Relaxed structures: Fm-3m LiI(100) on F-43m ScNiBi(110)

3 cells of LiI(100) on 2 of ScNiBi(110), with [011] along [1-10]; the film is strained by +3.8% and −2.2% in the plane and −0.4% along its normal. The learned potential PET-MAD placed the film on the substrate, for up to three pairs of terminations. DFT then relaxed up to 6 Å on each side of the interface, with the rest of the substrate held and the rest of the film rigid, and the same atoms of each slab alone.

The interface (22 Bi, 21 I, 21 Li, 22 Ni and 22 Sc atoms), relaxed in r2SCAN+rVV10:
108
Lattice="4.3807 0 0 0 12.3905 0 0 0 57.6" pbc="T T F"
Bi 0.001 3.163 7.19
Bi 0.001 9.358 7.19
Sc 4.378 0.108 7.497
Sc 4.378 6.303 7.497
Ni 2.191 1.647 7.567
Ni 2.191 7.842 7.567
Sc 2.192 3.093 9.514
Sc 2.192 9.289 9.514
Ni 0 4.637 9.558
Bi 2.188 6.178 9.595
Ni 0 10.832 9.558
Bi 2.188 12.373 9.595
Bi 0 3.099 11.747
Bi 0 9.295 11.747
Sc 0 0.001 11.76
Ni 2.192 1.552 11.766
Sc 0 6.196 11.76
Ni 2.192 7.748 11.766
Bi 2.19 0 13.931
Sc 2.19 3.098 13.931
Ni 0 4.646 13.931
Bi 2.19 6.195 13.931
Sc 2.19 9.293 13.931
Ni 0 10.842 13.931
Sc 0 0 16.122
Ni 2.19 1.549 16.122
Bi 0 3.098 16.122
Sc 0 6.195 16.122
Ni 2.19 7.744 16.122
Bi 0 9.293 16.122
Bi 2.19 0 18.312
Sc 2.19 3.098 18.312
Ni 0 4.646 18.312
Bi 2.19 6.195 18.312
Sc 2.19 9.293 18.312
Ni 0 10.842 18.312
Sc 0 0 20.502
Ni 2.19 1.549 20.502
Bi 0 3.098 20.502
Sc 0 6.195 20.502
Ni 2.19 7.744 20.502
Bi 0 9.293 20.502
Bi 2.19 0 22.693
Sc 2.19 3.098 22.693
Ni 0 4.646 22.693
Bi 2.19 6.195 22.693
Sc 2.19 9.293 22.693
Ni 0 10.842 22.693
Sc 4.379 0.011 24.86
Ni 2.188 1.552 24.877
Bi 4.378 3.101 24.9
Sc 4.378 6.192 24.871
Ni 2.188 7.734 24.872
Bi 4.378 9.29 24.874
Bi 2.186 6.16 27.026
Ni 4.377 10.862 27.047
Bi 2.187 12.363 27.013
Sc 2.186 3.06 27.141
Ni 4.376 4.657 27.096
Sc 2.185 9.27 27.073
Sc 4.376 0.027 29.134
Ni 2.186 1.521 29.139
Sc 4.375 6.266 29.146
Ni 2.183 7.769 29.102
Bi 4.371 9.357 29.307
Bi 4.376 3.157 29.405
Li 2.157 9.427 31.313
I 2.184 6.544 31.406
I 2.183 12.271 31.353
Li 4.33 1.718 32.021
Li 4.333 4.654 32
I 2.124 3.215 33.139
I 1.775 9.47 34.422
I 4.298 5.457 35.733
Li 2.113 7.172 35.71
Li 2.111 11.759 35.727
I 4.297 1.066 35.762
Li 2.118 3.295 35.825
Li 4.308 1.191 38.665
I 2.117 3.256 38.665
Li 4.308 5.322 38.665
I 2.117 7.386 38.665
Li 4.308 9.452 38.665
I 2.117 11.517 38.665
I 4.308 1.191 41.64
Li 2.117 3.256 41.64
I 4.308 5.322 41.64
Li 2.117 7.386 41.64
I 4.308 9.452 41.64
Li 2.117 11.517 41.64
Li 4.308 1.191 44.615
I 2.117 3.256 44.615
Li 4.308 5.322 44.615
I 2.117 7.386 44.615
Li 4.308 9.452 44.615
I 2.117 11.517 44.615
I 4.309 1.189 47.517
I 4.309 5.319 47.517
I 4.309 9.449 47.517
Li 2.132 3.264 47.645
Li 2.132 7.394 47.645
Li 2.132 11.524 47.645
Li 4.312 1.193 50.306
Li 4.312 5.323 50.306
Li 4.312 9.454 50.306
I 2.122 3.253 50.562
I 2.122 7.383 50.562
I 2.122 11.513 50.562

The strained slab of Fm-3m LiI(100) alone (21 I and 21 Li atoms), relaxed in r2SCAN+rVV10:
42
Lattice="4.3807 0 0 0 12.3905 0 0 0 32" pbc="T T F"
I 2.072 3.221 7.078
I 2.072 7.352 7.078
I 2.072 11.482 7.078
Li 4.26 1.159 7.334
Li 4.26 5.289 7.334
Li 4.26 9.419 7.334
Li 2.068 3.225 9.997
Li 2.068 7.356 9.997
Li 2.068 11.486 9.997
I 4.259 1.159 10.123
I 4.259 5.289 10.123
I 4.259 9.419 10.123
Li 4.258 1.16 13.024
I 2.067 3.225 13.024
Li 4.258 5.29 13.024
I 2.067 7.355 13.024
Li 4.258 9.42 13.024
I 2.067 11.486 13.024
I 4.258 1.16 15.999
Li 2.067 3.225 15.999
I 4.258 5.29 15.999
Li 2.067 7.355 15.999
I 4.258 9.42 15.999
Li 2.067 11.486 15.999
Li 4.258 1.16 18.974
I 2.067 3.225 18.974
Li 4.258 5.29 18.974
I 2.067 7.355 18.974
Li 4.258 9.42 18.974
I 2.067 11.486 18.974
I 4.26 1.157 21.876
I 4.26 5.288 21.876
I 4.26 9.418 21.876
Li 2.082 3.232 22.004
Li 2.082 7.362 22.004
Li 2.082 11.493 22.004
Li 4.262 1.162 24.666
Li 4.262 5.292 24.666
Li 4.262 9.422 24.666
I 2.072 3.222 24.922
I 2.072 7.352 24.922
I 2.072 11.482 24.922
